Relaxed structures: Fm-3m LiF(100) on Pnma MgB4(001)

6 cells of LiF(100) on 2 of MgB4(001), with [011] along [100]; the film is strained by +4.0% and −2.5% in the plane and −0.4% along its normal. The learned potential PET-MAD placed the film on the substrate, for up to three pairs of terminations. DFT then relaxed up to 6 Å on each side of the interface, with the rest of the substrate held and the rest of the film rigid, and the same atoms of each slab alone.

The interface (96 B, 54 F, 54 Li and 24 Mg atoms), relaxed in r2SCAN+rVV10:
228
Lattice="0 5.4674 0 -8.7544 0 0 0 0 53.76" pbc="T T F"
B -4.681 3.407 7.249
B -0.304 3.407 7.249
B -6.269 3.407 7.256
B -1.892 3.407 7.256
Mg -5.467 0.262 7.537
Mg -1.089 0.262 7.537
B -7.664 4.269 7.713
B -3.287 4.269 7.713
B -7.665 2.529 7.787
B -3.288 2.529 7.787
B -7.665 1.495 9.145
B -3.287 1.495 9.145
B -7.663 5.174 9.206
B -3.286 5.174 9.206
Mg -5.459 2.933 9.39
Mg -1.082 2.933 9.39
B -6.313 0.696 9.836
B -4.636 0.695 9.837
B -1.935 0.696 9.836
B -0.259 0.695 9.837
B -8.498 4.727 10.778
B -6.824 4.728 10.778
B -4.121 4.727 10.778
B -2.446 4.728 10.778
Mg -7.654 2.452 11.326
Mg -3.276 2.452 11.326
B -5.473 0.293 11.412
B -1.096 0.293 11.412
B -5.472 3.953 11.47
B -1.095 3.953 11.47
B -5.471 1.206 12.898
B -1.094 1.206 12.898
B -5.471 3.02 12.932
B -1.094 3.02 12.932
Mg -7.66 5.224 12.999
Mg -3.283 5.224 12.999
B -8.5 2.004 13.561
B -6.82 2.004 13.561
B -4.123 2.004 13.561
B -2.443 2.004 13.561
B -6.311 3.464 14.488
B -4.632 3.464 14.488
B -1.934 3.464 14.488
B -0.254 3.464 14.488
Mg -5.471 0.244 15.05
Mg -1.094 0.244 15.05
B -7.66 2.448 15.117
B -3.283 2.448 15.117
B -7.66 4.261 15.151
B -3.283 4.261 15.151
B -7.66 1.527 16.595
B -3.283 1.527 16.595
B -7.66 5.181 16.629
B -3.283 5.181 16.629
Mg -5.471 2.977 16.695
Mg -1.094 2.977 16.695
B -6.311 0.73 17.257
B -4.632 0.73 17.257
B -1.934 0.73 17.257
B -0.254 0.73 17.257
B -8.5 4.737 18.185
B -6.82 4.737 18.185
B -4.123 4.737 18.185
B -2.443 4.737 18.185
Mg -7.66 2.49 18.747
Mg -3.283 2.49 18.747
B -5.471 0.286 18.813
B -1.094 0.286 18.813
B -5.471 3.94 18.848
B -1.094 3.94 18.848
B -5.471 1.206 20.291
B -1.094 1.206 20.291
B -5.471 3.02 20.326
B -1.094 3.02 20.326
Mg -7.66 5.224 20.392
Mg -3.283 5.224 20.392
B -8.5 2.004 20.954
B -6.82 2.004 20.954
B -4.123 2.004 20.954
B -2.443 2.004 20.954
B -6.311 3.464 21.881
B -4.632 3.464 21.881
B -1.934 3.464 21.881
B -0.254 3.464 21.881
Mg -5.471 0.244 22.444
Mg -1.094 0.244 22.444
B -7.66 2.448 22.51
B -3.283 2.448 22.51
B -7.66 4.261 22.544
B -3.283 4.261 22.544
B -7.665 1.519 23.98
B -3.278 1.518 23.979
B -7.661 5.187 24.024
B -3.282 5.187 24.023
Mg -5.471 2.969 24.075
Mg -1.093 2.971 24.093
B -6.313 0.726 24.657
B -4.63 0.726 24.656
B -1.936 0.713 24.673
B -0.253 0.713 24.674
B -8.481 4.771 25.631
B -6.824 4.765 25.591
B -4.119 4.765 25.59
B -2.462 4.77 25.63
Mg -7.636 2.576 26.044
Mg -3.304 2.576 26.043
B -5.471 0.247 26.223
B -1.095 0.233 26.239
B -5.471 3.936 26.205
B -1.095 3.933 26.265
B -1.091 2.725 27.487
B -5.469 2.885 27.576
B -5.471 1.137 27.759
B -1.092 1.033 27.875
B -8.444 1.869 28.049
B -2.496 1.862 28.046
B -6.848 1.998 28.09
B -4.091 1.998 28.089
Mg -7.329 5.11 28.121
Mg -3.618 5.107 28.12
F -7.083 4.828 30.106
F -3.864 4.829 30.105
Li -5.477 0.877 30.457
Li -5.478 3.364 30.498
Li -8.489 0.804 30.656
Li -2.467 0.805 30.657
Li -8.445 3.424 30.678
Li -2.509 3.426 30.682
F -1.098 4.828 30.736
F -6.921 2.113 30.832
F -4.033 2.114 30.831
F -1.1 2.134 30.845
F -8.369 0.721 32.695
F -5.477 0.691 32.652
F -2.585 0.721 32.694
Li -6.918 2.112 32.683
Li -4.038 2.112 32.682
Li -1.099 2.117 32.72
F -8.359 3.507 32.706
F -5.477 3.539 32.654
F -2.594 3.508 32.706
Li -1.1 4.844 32.665
Li -6.931 4.851 32.782
Li -4.024 4.851 32.782
Li -8.398 0.746 34.671
Li -2.557 0.747 34.671
Li -5.477 0.753 34.682
F -6.924 2.114 34.67
F -4.03 2.114 34.67
F -1.1 2.115 34.67
Li -8.396 3.484 34.674
Li -5.478 3.478 34.682
Li -2.559 3.485 34.674
F -1.1 4.849 34.679
F -6.928 4.85 34.697
F -4.025 4.85 34.697
F -8.395 0.749 36.656
F -5.477 0.749 36.656
F -2.558 0.749 36.656
Li -6.936 2.116 36.656
Li -4.018 2.116 36.656
Li -1.099 2.116 36.656
F -8.395 3.483 36.656
F -5.477 3.483 36.656
F -2.558 3.483 36.656
Li -6.936 4.85 36.656
Li -4.018 4.85 36.656
Li -1.099 4.85 36.656
Li -8.395 0.749 38.632
Li -5.477 0.749 38.632
Li -2.558 0.749 38.632
F -6.936 2.116 38.632
F -4.018 2.116 38.632
F -1.099 2.116 38.632
Li -8.395 3.483 38.632
Li -5.477 3.483 38.632
Li -2.558 3.483 38.632
F -6.936 4.85 38.632
F -4.018 4.85 38.632
F -1.099 4.85 38.632
F -8.395 0.749 40.607
F -5.477 0.749 40.607
F -2.558 0.749 40.607
Li -6.936 2.116 40.607
Li -4.018 2.116 40.607
Li -1.099 2.116 40.607
F -8.395 3.483 40.607
F -5.477 3.483 40.607
F -2.558 3.483 40.607
Li -6.936 4.85 40.607
Li -4.018 4.85 40.607
Li -1.099 4.85 40.607
Li -8.395 0.749 42.583
Li -5.477 0.749 42.583
Li -2.558 0.749 42.583
F -6.936 2.116 42.583
F -4.018 2.116 42.583
F -1.099 2.116 42.583
Li -8.395 3.483 42.583
Li -5.477 3.483 42.583
Li -2.558 3.483 42.583
F -6.936 4.85 42.583
F -4.018 4.85 42.583
F -1.099 4.85 42.583
F -8.393 0.749 44.561
F -5.475 0.749 44.561
F -2.557 0.749 44.561
Li -6.931 2.118 44.571
Li -4.013 2.118 44.571
Li -1.095 2.118 44.571
F -8.393 3.482 44.561
F -5.475 3.482 44.561
F -2.557 3.482 44.561
Li -6.931 4.852 44.571
Li -4.013 4.852 44.571
Li -1.095 4.852 44.571
Li -8.394 0.747 46.496
Li -5.476 0.747 46.496
Li -2.558 0.747 46.496
Li -8.394 3.48 46.496
Li -5.476 3.48 46.496
Li -2.558 3.48 46.496
F -6.931 2.116 46.577
F -4.013 2.116 46.577
F -1.095 2.116 46.577
F -6.931 4.85 46.577
F -4.013 4.85 46.577
F -1.095 4.85 46.577

The strained slab of Fm-3m LiF(100) alone (54 F and 54 Li atoms), relaxed in r2SCAN+rVV10:
108
Lattice="0 5.4674 0 -8.7544 0 0 0 0 30.24" pbc="T T F"
Li -8.394 0.768 7.249
Li -5.476 0.768 7.248
Li -2.558 0.768 7.249
F -6.933 2.136 7.19
F -4.015 2.136 7.189
F -1.097 2.137 7.19
Li -8.394 3.501 7.249
Li -5.475 3.502 7.249
Li -2.558 3.502 7.25
F -6.933 4.87 7.19
F -4.015 4.87 7.189
F -1.097 4.87 7.189
F -8.392 0.769 9.192
F -5.474 0.77 9.191
F -2.556 0.77 9.192
Li -6.934 2.135 9.179
Li -4.019 2.136 9.179
Li -1.099 2.136 9.179
F -8.392 3.503 9.191
F -5.474 3.503 9.191
F -2.556 3.503 9.192
Li -6.936 4.87 9.178
Li -4.018 4.869 9.18
Li -1.1 4.869 9.179
Li -8.395 0.77 11.168
Li -5.474 0.767 11.17
Li -2.557 0.77 11.168
F -6.933 2.137 11.168
F -4.016 2.137 11.168
F -1.097 2.137 11.168
Li -8.396 3.504 11.168
Li -5.48 3.501 11.17
Li -2.56 3.504 11.168
F -6.933 4.87 11.168
F -4.016 4.87 11.168
F -1.097 4.871 11.168
F -8.394 0.77 13.147
F -5.476 0.77 13.147
F -2.558 0.77 13.147
Li -6.935 2.137 13.147
Li -4.017 2.137 13.147
Li -1.098 2.137 13.147
F -8.394 3.504 13.147
F -5.476 3.504 13.147
F -2.558 3.504 13.147
Li -6.935 4.871 13.147
Li -4.017 4.871 13.147
Li -1.098 4.871 13.147
Li -8.394 0.77 15.123
Li -5.476 0.77 15.123
Li -2.558 0.77 15.123
F -6.935 2.137 15.123
F -4.017 2.137 15.123
F -1.098 2.137 15.123
Li -8.394 3.504 15.123
Li -5.476 3.504 15.123
Li -2.558 3.504 15.123
F -6.935 4.871 15.123
F -4.017 4.871 15.123
F -1.098 4.871 15.123
F -8.394 0.77 17.098
F -5.476 0.77 17.098
F -2.558 0.77 17.098
Li -6.935 2.137 17.098
Li -4.017 2.137 17.098
Li -1.098 2.137 17.098
F -8.394 3.504 17.098
F -5.476 3.504 17.098
F -2.558 3.504 17.098
Li -6.935 4.871 17.098
Li -4.017 4.871 17.098
Li -1.098 4.871 17.098
Li -8.394 0.77 19.074
Li -5.476 0.77 19.074
Li -2.558 0.77 19.074
F -6.935 2.137 19.074
F -4.017 2.137 19.074
F -1.098 2.137 19.074
Li -8.394 3.504 19.074
Li -5.476 3.504 19.074
Li -2.558 3.504 19.074
F -6.935 4.871 19.074
F -4.017 4.871 19.074
F -1.098 4.871 19.074
F -8.392 0.769 21.052
F -5.474 0.769 21.052
F -2.556 0.769 21.052
Li -6.93 2.139 21.061
Li -4.012 2.139 21.061
Li -1.094 2.139 21.061
F -8.392 3.503 21.052
F -5.474 3.503 21.052
F -2.556 3.503 21.052
Li -6.93 4.872 21.061
Li -4.012 4.872 21.061
Li -1.094 4.872 21.061
Li -8.393 0.767 22.986
Li -5.475 0.767 22.986
Li -2.557 0.767 22.986
Li -8.393 3.501 22.986
Li -5.475 3.501 22.986
Li -2.557 3.501 22.986
F -6.93 2.137 23.068
F -4.012 2.137 23.068
F -1.094 2.137 23.068
F -6.93 4.871 23.068
F -4.012 4.871 23.068
F -1.094 4.871 23.068

The interface (96 B, 54 F, 54 Li and 24 Mg atoms), relaxed in r2SCAN+rVV10:
228
Lattice="0 5.4674 0 -8.7544 0 0 0 0 53.76" pbc="T T F"
B -5.475 1.112 7.343
B -1.098 1.112 7.343
Mg -7.672 5.264 7.264
Mg -3.294 5.264 7.264
B -5.474 2.818 7.554
B -1.097 2.818 7.554
B -8.482 1.961 7.923
B -6.846 1.961 7.922
B -4.105 1.961 7.923
B -2.468 1.961 7.922
B -6.325 3.457 8.874
B -4.624 3.457 8.874
B -1.948 3.457 8.874
B -0.247 3.457 8.874
Mg -5.473 0.227 9.445
Mg -1.095 0.227 9.445
B -7.664 2.44 9.534
B -3.287 2.44 9.534
B -7.663 4.262 9.531
B -3.286 4.262 9.531
B -7.663 1.515 10.985
B -3.286 1.515 10.985
B -7.662 5.162 11.023
B -3.285 5.162 11.023
Mg -5.468 2.982 11.101
Mg -1.091 2.982 11.101
B -6.312 0.724 11.654
B -4.636 0.723 11.654
B -1.935 0.724 11.654
B -0.259 0.723 11.654
B -8.5 4.737 12.586
B -6.82 4.737 12.586
B -4.123 4.737 12.586
B -2.443 4.737 12.586
Mg -7.66 2.49 13.148
Mg -3.283 2.49 13.148
B -5.471 0.286 13.214
B -1.094 0.286 13.214
B -5.471 3.94 13.248
B -1.094 3.94 13.248
B -5.471 1.206 14.692
B -1.094 1.206 14.692
B -5.471 3.02 14.726
B -1.094 3.02 14.726
Mg -7.66 5.224 14.793
Mg -3.283 5.224 14.793
B -8.5 2.004 15.355
B -6.82 2.004 15.355
B -4.123 2.004 15.355
B -2.443 2.004 15.355
B -6.311 3.464 16.282
B -4.632 3.464 16.282
B -1.934 3.464 16.282
B -0.254 3.464 16.282
Mg -5.471 0.244 16.845
Mg -1.094 0.244 16.845
B -7.66 2.448 16.911
B -3.283 2.448 16.911
B -7.66 4.261 16.945
B -3.283 4.261 16.945
B -7.66 1.527 18.389
B -3.283 1.527 18.389
B -7.66 5.181 18.423
B -3.283 5.181 18.423
Mg -5.471 2.977 18.489
Mg -1.094 2.977 18.489
B -6.311 0.73 19.052
B -4.632 0.73 19.052
B -1.934 0.73 19.052
B -0.254 0.73 19.052
B -8.5 4.737 19.979
B -6.82 4.737 19.979
B -4.123 4.737 19.979
B -2.443 4.737 19.979
Mg -7.66 2.49 20.541
Mg -3.283 2.49 20.541
B -5.471 0.286 20.607
B -1.094 0.286 20.607
B -5.471 3.94 20.642
B -1.094 3.94 20.642
B -5.471 1.206 22.085
B -1.094 1.206 22.085
B -5.471 3.02 22.12
B -1.094 3.02 22.12
Mg -7.66 5.224 22.186
Mg -3.283 5.224 22.186
B -8.5 2.004 22.748
B -6.82 2.004 22.748
B -4.123 2.004 22.748
B -2.443 2.004 22.748
B -6.308 3.453 23.686
B -4.633 3.453 23.685
B -1.935 3.453 23.673
B -0.256 3.452 23.674
Mg -5.471 0.23 24.233
Mg -1.094 0.231 24.238
B -7.661 2.448 24.311
B -3.283 2.449 24.312
B -7.657 4.266 24.33
B -3.287 4.269 24.331
B -7.665 1.567 25.804
B -3.279 1.565 25.804
B -7.674 5.211 25.779
B -3.269 5.211 25.781
Mg -1.097 2.966 25.864
Mg -5.474 2.938 25.956
B -1.939 0.732 26.42
B -0.25 0.733 26.42
B -6.321 0.755 26.406
B -4.624 0.755 26.405
B -8.49 4.742 27.378
B -2.454 4.742 27.379
B -6.865 4.665 27.485
B -4.079 4.665 27.485
B -5.472 0.036 27.68
B -1.095 0.225 27.88
B -1.095 3.962 27.931
B -5.472 3.886 28.015
Mg -8.033 2.388 28.168
Mg -2.914 2.389 28.168
F -8.113 2.153 30.148
F -2.835 2.155 30.148
Li -1.092 0.647 30.365
Li -1.095 3.66 30.449
Li -6.865 0.747 30.714
Li -4.079 0.748 30.716
Li -6.809 3.556 30.671
Li -4.134 3.558 30.674
F -8.348 4.885 30.72
F -2.597 4.887 30.72
F -5.474 2.122 30.795
F -5.473 4.908 30.836
F -1.095 0.837 32.57
F -1.096 3.478 32.562
Li -8.405 4.891 32.6
Li -2.537 4.892 32.6
F -6.972 0.807 32.687
F -3.974 0.807 32.686
Li -8.394 2.16 32.715
Li -5.472 2.152 32.673
Li -2.548 2.16 32.715
F -6.963 3.503 32.674
F -3.983 3.504 32.672
Li -5.472 4.895 32.701
Li -6.939 0.793 34.635
Li -4.001 0.793 34.635
Li -1.093 0.787 34.623
F -8.408 2.163 34.643
F -5.473 2.16 34.644
F -2.537 2.163 34.642
Li -6.935 3.53 34.63
Li -4.005 3.53 34.63
Li -1.093 3.537 34.634
F -8.411 4.893 34.623
F -5.472 4.894 34.639
F -2.534 4.893 34.623
F -6.93 0.798 36.613
F -4.012 0.798 36.613
F -1.094 0.798 36.613
Li -8.389 2.165 36.613
Li -5.471 2.165 36.613
Li -2.553 2.165 36.613
F -6.93 3.532 36.613
F -4.012 3.532 36.613
F -1.094 3.532 36.613
Li -8.389 4.899 36.613
Li -5.471 4.899 36.613
Li -2.553 4.899 36.613
Li -6.93 0.798 38.589
Li -4.012 0.798 38.589
Li -1.094 0.798 38.589
F -8.389 2.165 38.589
F -5.471 2.165 38.589
F -2.553 2.165 38.589
Li -6.93 3.532 38.589
Li -4.012 3.532 38.589
Li -1.094 3.532 38.589
F -8.389 4.899 38.589
F -5.471 4.899 38.589
F -2.553 4.899 38.589
F -6.93 0.798 40.564
F -4.012 0.798 40.564
F -1.094 0.798 40.564
Li -8.389 2.165 40.564
Li -5.471 2.165 40.564
Li -2.553 2.165 40.564
F -6.93 3.532 40.564
F -4.012 3.532 40.564
F -1.094 3.532 40.564
Li -8.389 4.899 40.564
Li -5.471 4.899 40.564
Li -2.553 4.899 40.564
Li -6.93 0.798 42.54
Li -4.012 0.798 42.54
Li -1.094 0.798 42.54
F -8.389 2.165 42.54
F -5.471 2.165 42.54
F -2.553 2.165 42.54
Li -6.93 3.532 42.54
Li -4.012 3.532 42.54
Li -1.094 3.532 42.54
F -8.389 4.899 42.54
F -5.471 4.899 42.54
F -2.553 4.899 42.54
F -6.929 0.797 44.518
F -4.011 0.797 44.518
F -1.092 0.797 44.518
Li -8.385 2.167 44.528
Li -5.467 2.167 44.528
Li -2.549 2.167 44.528
F -6.929 3.531 44.518
F -4.011 3.531 44.518
F -1.092 3.531 44.518
Li -8.385 4.901 44.528
Li -5.467 4.901 44.528
Li -2.549 4.901 44.528
Li -6.93 0.795 46.453
Li -4.012 0.795 46.453
Li -1.093 0.795 46.453
F -8.385 2.165 46.534
F -5.467 2.165 46.534
F -2.549 2.165 46.534
Li -6.93 3.529 46.453
Li -4.012 3.529 46.453
Li -1.093 3.529 46.453
F -8.385 4.899 46.534
F -5.467 4.899 46.534
F -2.549 4.899 46.534
